Relaxed structures: amorphous Si52B37Mg11 oxide

A learned potential made each cell by melting and quenching, and DFT then relaxed it at 0 K.

A cell of the glass, with its volume free (B14Mg4O63Si19), relaxed in r2SCAN+rVV10:
100
Lattice="11.4979 0 0 0 11.4979 0 0 0 11.4979" pbc="T T T"
O 6.477 0.031 0.151
B 7.399 3.022 0.336
O 1.97 10.176 0.253
Si 5.37 10.409 0.514
Si 1.865 8.57 0.612
O 1.383 5.38 0.841
Si 2.584 0.008 0.908
O 3.227 7.968 1.156
O 4.156 11.223 1.25
O 6.15 9.324 1.411
O 6.929 2.789 1.591
B 1.945 4.598 1.786
O 0.719 8.458 1.765
O 1.367 3.426 2.185
O 1.846 0.385 2.315
Mg 4.151 6.802 2.269
O 11.112 1.854 2.366
O 3.1 5.001 2.421
O 6.138 6.773 2.358
Si 6.581 8.318 2.577
B 0.187 3.039 2.726
O 11.045 10.64 2.75
Si 0.363 0.516 2.958
B 6.921 2.788 2.969
O 8.128 8.445 3.005
Si 0.22 9.178 3.087
O 6.229 1.765 3.569
O 7.537 3.752 3.708
O 11.128 3.814 3.745
Mg 6.989 5.65 3.765
O 8.932 6.073 3.812
O 10.669 8.176 3.753
O 5.572 8.693 3.847
O 5.542 11.041 3.913
B 5.316 0.902 4.034
Si 9.177 7.65 3.999
Si 3.152 4.986 4.115
O 1.474 9.498 4.08
O 4.011 6.313 4.262
B 4.99 9.865 4.275
O 0.449 0.873 4.528
O 3.907 3.644 4.597
Mg 9.243 4.296 4.615
O 1.606 5.008 4.576
O 4.155 1.269 4.666
B 0.316 4.642 4.704
B 3.476 2.4 4.998
O 3.932 9.588 5.113
Si 2.324 9.699 5.434
O 8.86 8.082 5.534
O 6.748 6.448 5.598
O 2.302 2.288 5.69
O 10.969 5.055 5.653
Mg 4.925 7.361 5.657
Si 1.311 1.002 5.881
O 2.15 11.154 6.097
Si 7.6 7.574 6.398
O 6.456 8.764 6.43
O 1.911 8.583 6.48
O 9.2 3.779 6.571
O 6.705 11.089 6.867
B 10.506 4.593 6.987
O 0.334 1.191 7.125
O 7.297 2.096 7.243
O 3.894 7.024 7.196
B 6.181 9.871 7.191
O 11.452 3.728 7.616
Si 2.625 7.781 7.729
Si 6.42 0.884 7.826
O 4.864 1.337 7.772
Si 8.508 2.98 7.829
O 10.08 5.672 7.752
O 8.108 7.381 7.923
Si 11.25 2.246 8.207
O 5.337 9.72 8.213
O 9.66 2.005 8.44
O 1.421 6.916 8.376
B 3.848 1.138 8.669
Si 9.322 6.654 8.735
O 2.974 8.903 8.883
O 3.089 2.205 9.043
O 7.939 3.939 8.994
O 3.584 11.424 9.227
O 6.775 0.452 9.342
O 10.492 7.61 9.346
Si 4.147 9.9 9.268
O 0.506 1.96 9.611
Si 0.482 7.028 9.678
O 8.637 5.936 10.032
B 8.109 4.693 10.131
Si 1.967 2.266 10.222
O 0.351 5.481 10.219
B 6.925 0.825 10.652
O 4.787 9.649 10.719
O 1.959 3.776 10.78
O 1.203 7.894 10.808
O 7.521 2.018 10.911
B 1.198 4.871 11.065
O 2.366 1.281 11.433
O 7.739 4.278 11.399

A cell of the glass, with its volume free (B14Mg4O65Si20), relaxed in r2SCAN+rVV10:
103
Lattice="11.2328 0 0 0 11.2328 0 0 0 11.2328" pbc="T T T"
O 5.478 3.486 0.051
O 5.258 0.837 0.341
B 6.688 6.459 0.328
B 8.508 8.144 0.334
Si 9.437 3.509 0.366
Si 1.694 7.3 0.351
O 8.7 9.48 0.542
O 0.534 6.197 0.652
O 10.941 3.017 0.799
O 7.389 7.522 0.835
Mg 2.735 3.351 1.031
B 5.395 4.421 1.03
O 9.357 5.013 0.959
Si 10.198 6.371 0.994
O 8.31 2.634 1.107
O 6.156 5.526 1.186
O 1.896 8.161 1.742
Mg 10.924 0.24 1.818
Si 5.607 0.312 1.828
O 6.554 10.235 1.817
O 4.315 4.263 1.921
Si 8.134 10.105 1.922
O 2.717 1.753 1.993
O 1.768 10.579 1.954
B 0.266 2.92 2.064
B 1.272 9.315 2.103
O 8.835 0.335 2.187
O 1.247 3.927 2.313
Si 8.044 1.826 2.508
O 10.029 7.002 2.472
O 6.45 1.49 2.557
O 11.183 9.396 2.582
O 4.324 11.022 2.623
Si 2.821 0.379 2.737
O 11.219 1.905 2.893
O 8.654 9.168 3.141
B 4.226 4.561 3.309
Si 10.064 8.385 3.274
B 1.66 4.717 3.393
O 8.584 2.448 3.828
O 2.961 4.787 3.756
O 0.753 5.478 4.041
O 5.326 4.574 4.059
O 2.436 0.194 4.309
Mg 10.242 2.128 4.638
O 10.397 8.154 4.815
B 5.613 4.83 5.42
B 3.057 10.776 5.358
Si 0.065 5.13 5.469
O 11.165 3.546 5.562
O 9.901 5.946 5.562
B 9.764 7.292 5.696
O 2.743 9.476 5.671
O 6.947 4.608 5.755
O 3.996 0.239 6.089
O 10.472 1.045 6.233
O 4.695 5.243 6.283
B 7.266 3.735 6.729
O 0.966 5.682 6.73
O 9.017 7.809 6.689
O 4.042 7.392 6.857
O 6.337 2.798 7.112
Si 3.216 8.706 7.067
Mg 0.315 2.541 7.209
B 4.595 10.957 7.227
O 8.512 3.715 7.353
B 4.729 6.223 7.364
Si 9.686 0.528 7.53
O 8.193 1.067 7.617
O 5.713 0.29 7.728
O 6.128 6.575 7.703
O 9.495 10.187 7.742
O 4.103 9.847 7.843
O 2.049 2.88 7.908
O 1.895 8.384 7.938
Si 6.715 1.497 8
B 0.67 5.338 8.007
Si 9.253 8.636 8.056
O 10.814 4.468 8.231
Si 9.22 4.409 8.62
O 4.046 5.659 8.607
O 10.632 1.275 8.7
O 10.659 8.191 8.722
O 8.527 5.83 8.815
Si 7.191 6.781 8.845
O 7.917 8.275 8.93
Si 0.858 8.887 9.043
O 0.9 10.499 9.05
O 1.382 5.774 9.07
Si 2.6 2.57 9.34
O 4.105 1.995 9.535
O 6.689 1.868 9.585
Si 2.882 5.513 9.648
Si 0.353 0.559 9.885
O 9.196 3.549 10.006
O 1.596 1.595 10.176
O 6.454 6.375 10.241
O 2.731 3.963 10.324
Si 5.393 2.044 10.512
O 1.271 8.422 10.534
O 2.963 6.445 11.023
O 9.578 7.404 11.148
O 10.829 0.192 11.199

A cell of the glass, with its volume free (B14Mg4O63Si19), relaxed in r2SCAN+rVV10:
100
Lattice="11.3897 0 0 0 11.3897 0 0 0 11.3897" pbc="T T T"
O 10.173 7.966 0.025
Si 3.602 1.155 0.115
Si 7.394 0.188 0.23
O 10.333 3.055 0.166
O 8.372 6.164 0.348
B 1.335 7.977 0.311
B 6.055 2.459 0.383
O 5.375 6.343 0.388
O 6.01 3.794 0.635
O 6.143 10.629 0.551
O 7.152 1.732 0.737
B 4.877 10.219 0.741
O 1.037 4.067 0.817
O 4.62 8.876 0.801
O 3.825 11.092 0.789
O 2.814 2.114 1.144
O 8.615 10.954 1.098
O 3.529 4.765 1.154
Si 5.174 5.013 1.25
Si 9.263 7.254 1.211
Si 2.411 3.603 1.56
O 1.436 7.419 1.554
O 8.339 8.435 1.795
O 10.37 6.556 2.171
Si 8.575 9.945 2.396
O 5.686 5.216 2.763
Si 0.456 6.941 2.77
O 2.266 3.623 3.151
O 9.951 9.909 3.245
O 7.764 6.269 3.304
B 6.928 5.162 3.369
O 7.345 10.374 3.37
O 1.162 5.681 3.483
B 2.114 4.791 3.85
O 0.296 8.095 3.857
O 7.349 4.083 4.035
O 6.943 1.502 4.171
B 8.137 6.958 4.435
O 9.154 7.802 4.526
Si 10.398 8.896 4.483
Si 7.263 11.357 4.69
O 3.008 4.989 4.849
Si 7.433 2.803 5.003
O 8.754 0.026 5.327
O 7.329 6.72 5.547
O 8.943 2.6 5.561
O 5.072 8.257 5.609
B 3.688 8.403 5.822
O 6.226 10.929 5.792
O 10.749 9.427 5.905
O 2.891 7.33 6.023
O 3.298 9.686 6.088
Si 9.48 1.181 6.218
Si 3.363 5.767 6.194
O 6.463 3.082 6.263
Si 5.987 7.062 6.291
O 11.022 0.977 6.358
O 4.985 5.823 6.451
Mg 5.489 9.831 7.026
Mg 0.231 10.67 7.014
O 2.667 5.057 7.446
B 5.87 2.859 7.457
B 2.98 9.834 7.468
O 4.612 3.317 7.626
O 8.76 1.079 7.728
O 6.38 7.846 7.687
O 1.747 9.818 7.965
O 2.231 2.49 8.076
Si 3.237 3.769 8.311
O 4.055 9.827 8.331
O 6.479 2.212 8.508
O 0.508 0.607 8.87
O 10.708 8.098 8.917
O 8.438 8.871 8.912
B 9.783 9.12 8.924
O 10.261 10.403 8.925
Si 7.866 1.531 8.963
Si 7.251 7.785 9.081
Si 1.588 1.73 9.326
O 7.781 6.287 9.407
B 10.738 0.182 9.467
Mg 2.648 9.233 9.699
O 3.299 4.207 9.827
O 8.695 2.642 9.876
O 7.551 0.286 9.993
O 10.01 5.759 10.04
O 2.711 0.914 10.176
O 0.835 2.821 10.225
Si 10.874 7.131 10.2
O 3.652 7.491 10.205
O 6.246 8.283 10.225
B 8.685 5.981 10.411
O 10.188 0.908 10.476
B 9.741 2.217 10.63
Mg 2.742 5.785 10.653
O 1.023 6.855 10.662
O 5.008 1.837 11.139
Si 4.979 7.744 11.087
O 1.52 9.167 11.23
B 0.262 3.309 11.353

A cell of the glass, with its volume free (B14Mg4O65Si20), relaxed in r2SCAN+rVV10:
103
Lattice="11.1828 0 0 0 11.1828 0 0 0 11.1828" pbc="T T T"
O 0.485 2.316 0.139
O 7.245 5.676 0.134
B 10.292 2.404 0.155
O 0.298 5.386 0.178
Si 7.891 7.167 0.253
B 4.01 9.46 0.533
O 9.44 6.966 0.703
Si 6.707 4.363 0.929
B 4.846 0.595 1.008
O 9.668 3.197 1.035
O 3.928 8.2 1.041
O 4.778 10.408 1.139
O 5.152 4.54 1.38
Si 10.684 6.188 1.353
O 7.115 7.992 1.414
O 0.545 7.292 1.9
O 4.695 1.326 2.158
B 9.854 3.721 2.298
O 7.55 4.016 2.29
O 0.865 9.944 2.301
O 10.204 5.063 2.432
B 4.615 4.951 2.569
O 3.834 6.064 2.624
Si 3.953 7.671 2.582
Si 1.069 8.456 2.893
B 1.323 11.106 2.894
Si 6.826 7.602 2.957
O 0.452 0.934 3.124
O 6.722 6.008 3.131
O 2.666 0.001 3.152
O 5.325 8.14 3.335
O 2.631 8.244 3.31
O 9.852 2.856 3.355
Si 4.029 0.755 3.536
B 7.324 4.764 3.465
O 4.77 4.191 3.718
O 8.053 8.137 3.859
Si 11.072 2.102 4.093
O 1.028 3.254 4.228
O 0.212 8.362 4.254
O 5.066 10.982 4.335
O 3.683 1.975 4.54
O 1.04 5.912 4.584
O 7.554 4.388 4.686
Si 4.151 3.442 4.986
Si 0.157 7.097 5.243
Si 1.271 4.459 5.274
O 9.788 6.711 5.441
Si 8.503 7.715 5.37
O 10.664 1.489 5.539
O 2.899 4.251 5.637
Si 5.331 10.518 5.865
O 1.184 10.664 5.92
O 7.248 7.054 6.121
O 6.796 9.878 6.114
O 8.973 9.073 6.154
O 5.223 3.258 6.259
Mg 6.837 5.115 6.273
O 4.331 9.305 6.254
Si 0.306 0.589 6.631
O 0.891 7.598 6.625
O 0.565 4.405 6.683
Mg 2.489 9.574 6.665
O 5.276 0.635 6.817
O 5.014 5.995 6.884
Mg 5.615 7.893 6.873
B 7.908 9.547 6.878
Si 4.994 2.082 7.423
O 1.252 1.629 7.511
Mg 2.006 3.632 7.69
B 4.136 5.508 7.663
O 3.44 2.185 7.837
O 10.464 11.13 7.761
O 7.843 4.603 7.879
Si 0.712 7.749 8.226
O 7.903 9.459 8.226
B 2.4 1.263 8.348
O 2.773 11.028 8.291
O 3.27 5.012 8.399
O 2.081 8.637 8.528
B 8.829 4.696 8.606
O 5.907 2.367 8.715
O 5.917 8.213 8.716
O 10.609 8.601 8.681
O 0.739 6.324 8.949
B 7.151 8.548 9.029
Si 10.525 10.193 9.084
O 9.825 4.802 9.401
O 1.048 3.715 9.485
Si 2.238 10.025 9.463
O 2.124 1.61 9.748
Si 0.221 5.087 9.808
O 0.745 10.398 9.916
O 7.44 0.757 10.119
O 7.886 7.993 10.073
O 9.37 10.614 10.116
B 8.788 0.662 10.208
Si 6.299 1.899 10.22
B 1.235 2.492 10.205
O 9.568 1.785 10.355
O 3.247 9.808 10.645
O 5.059 1.202 10.988
O 6.83 3.17 11.037

A cell of the glass, with its volume free (B14Mg4O63Si19), relaxed in r2SCAN+rVV10:
100
Lattice="11.1412 0 0 0 11.1412 0 0 0 11.1412" pbc="T T T"
O 3.55 7.163 0.049
O 1.155 7.929 0.274
Si 6.165 3.756 0.434
B 4.872 7.348 0.36
Si 7.074 8.878 0.371
Si 0.251 9.337 0.542
O 1.334 10.449 0.707
Mg 3.167 10.915 0.658
O 6.61 10.357 0.901
O 4.799 4.268 1.158
Si 10.415 2.19 1.295
O 5.356 6.559 1.363
Mg 2.968 3.609 1.489
O 8.908 1.741 1.595
O 7.818 8.145 1.615
O 2.954 1.505 1.688
O 7.205 3.687 1.653
B 4.474 5.533 1.691
O 10.376 9.004 1.809
O 10.643 3.682 1.944
O 3.635 9.31 1.886
Mg 2.536 7.499 1.959
O 0.234 1.194 2.093
O 3.308 5.61 2.29
Si 7.761 2.424 2.491
Si 6.798 10.84 2.464
O 6.612 1.291 2.614
Si 8.954 8.888 2.561
Si 1.688 1.547 2.679
B 0.528 4.08 2.759
O 8.284 10.347 2.891
O 1.614 3.201 2.973
O 0.555 5.283 3.322
Si 4.233 9.42 3.37
O 5.672 10.174 3.405
O 1.681 7.63 3.639
O 4.504 7.91 3.909
O 8.227 2.852 3.952
O 8.995 8.11 3.986
O 1.793 0.8 4.092
Si 1.276 6.315 4.385
O 3.252 10.128 4.437
O 6.918 7.094 4.595
B 2.081 10.746 4.675
O 9.256 4.801 4.827
B 7.937 7.984 4.842
B 8.883 3.49 4.945
Si 5.35 7.187 5.05
O 10.104 0.127 5.232
O 2.411 5.465 5.234
O 4.797 5.715 5.351
O 0.095 6.554 5.496
B 3.618 5.093 5.694
O 1.247 10.287 5.677
Si 10.091 5.582 6.006
O 7.841 8.8 5.965
B 11.1 10.566 5.951
O 9.154 2.781 6.1
O 5.336 8.085 6.439
B 9.398 11.017 6.424
O 3.785 4.021 6.555
O 8.169 0.261 6.834
O 9.014 6.475 6.829
O 10.682 4.392 6.949
O 2.529 1.766 7.058
B 9.974 3.23 7.104
Si 6.748 8.482 7.13
O 10.383 10.275 7.123
B 3.155 0.647 7.16
O 3.855 10.784 7.283
Si 3.182 3.165 7.762
B 8.126 6.29 7.841
O 7.198 7.258 8.092
O 6.486 9.786 8.099
O 10.059 2.515 8.267
Si 7.483 11.136 8.277
O 2.01 3.897 8.515
O 8.17 5.138 8.56
O 6.458 1.132 8.735
O 4.317 2.575 8.754
Mg 4.352 9.814 8.905
O 8.694 10.926 9.323
O 1.781 6.322 9.428
O 2.808 8.856 9.372
Si 5.18 1.533 9.676
Si 10.116 3.203 9.743
B 7.775 4.53 9.712
O 10.97 4.566 9.755
Si 1.451 4.762 9.795
B 9.134 9.829 10.025
O 4.346 0.231 10.145
O 8.582 3.549 10.206
Si 2.285 7.638 10.208
O 8.149 8.908 10.324
O 6.607 4.787 10.384
O 10.41 9.655 10.407
O 10.672 2.158 10.841
O 5.701 8.236 10.871
O 5.763 2.327 10.956
O 2.061 4.236 11.138

A cell of the glass, with its volume free (B14Mg4O65Si20), relaxed in r2SCAN+rVV10:
103
Lattice="11.1512 0 0 0 11.1512 0 0 0 11.1512" pbc="T T T"
O 2.01 11.126 0.026
Si 4.34 8.356 0.157
O 2.718 2.197 0.366
O 7.203 3.409 0.442
B 2.646 0.91 0.807
O 3.11 7.713 0.996
Si 6.843 9.572 1.012
Si 9.549 8.805 1.14
O 9.667 10.442 1.154
O 5.402 8.908 1.253
O 7.978 8.457 1.37
O 8.839 1.813 1.727
Si 7.772 3.033 1.895
O 7.185 10.893 1.884
O 3.148 0.523 2.007
Si 8.733 0.25 2.118
O 10.473 8.158 2.27
O 8.487 4.34 2.552
Si 3.006 7.549 2.603
O 6.596 2.533 2.879
O 6.561 5.666 3.002
O 1.536 7.017 2.986
O 4.17 6.594 3.089
B 7.901 5.429 3.157
O 3.175 9.017 3.329
Si 3.456 0.913 3.539
Si 0.302 7.919 3.533
O 9.175 0.003 3.631
O 2.863 2.381 3.845
O 5.005 0.769 3.922
O 8.643 6.28 3.899
B 2.217 9.756 3.946
Si 5.481 6.37 3.991
O 0.924 9.357 4.055
Si 6.126 1.89 4.295
O 2.597 10.988 4.489
O 6.002 7.777 4.629
O 10.807 7.238 4.818
B 2.283 2.905 4.969
Si 8.994 0.706 5.101
O 7.427 1.361 5.109
O 2.186 4.291 5.097
O 5.347 3 5.173
O 5.043 5.344 5.159
Si 9.61 6.195 5.197
O 9.878 2.041 5.26
B 5.87 4.262 5.472
O 10.087 4.722 5.529
O 7.102 4.448 5.904
O 1.727 2.167 5.957
Mg 8.619 3.381 5.988
Si 5.802 8.354 6.134
O 9.21 10.786 6.229
Mg 11.134 3.197 6.289
O 6.095 9.919 6.274
O 2.552 6.528 6.413
Si 2.465 4.943 6.546
O 8.882 6.893 6.469
Mg 2.588 0.483 6.554
O 4.256 8.15 6.561
B 3.042 7.712 6.868
O 4.372 0.235 7.094
O 6.689 7.519 7.213
B 5.567 10.844 7.198
O 3.672 4.198 7.309
B 7.975 7.15 7.424
O 1.139 4.634 7.531
O 2.21 8.532 7.605
Mg 10.355 10.395 7.606
O 1.064 0.003 7.7
O 9.59 3.174 7.699
O 10.796 8.468 8.35
O 6.448 11.146 8.266
B 4.186 4.274 8.574
B 0.795 0.844 8.719
O 8.431 7.158 8.759
Si 1.205 8.194 8.814
O 8.747 9.735 8.822
O 4.824 5.423 8.904
O 1.645 1.84 9.094
Si 0.838 5.147 9.08
O 10.653 0.601 9.248
Si 9.413 3.805 9.152
O 1.367 6.659 9.257
Si 9.411 8.307 9.271
Si 7.542 10.751 9.335
O 10.413 5.084 9.361
O 3.946 3.252 9.465
O 7.909 4.299 9.501
O 8.371 0.906 9.845
B 9.647 1.386 9.81
B 5.374 6.032 10.002
O 1.422 9.202 10.042
Si 2.485 2.845 10.051
O 1.655 4.234 10.129
O 9.921 2.656 10.214
O 4.955 7.304 10.272
O 3.725 9.622 10.5
B 7.134 4.357 10.626
B 2.407 9.975 10.58
O 6.893 9.969 10.588
O 6.275 5.414 10.795
O 9.886 8.222 10.803
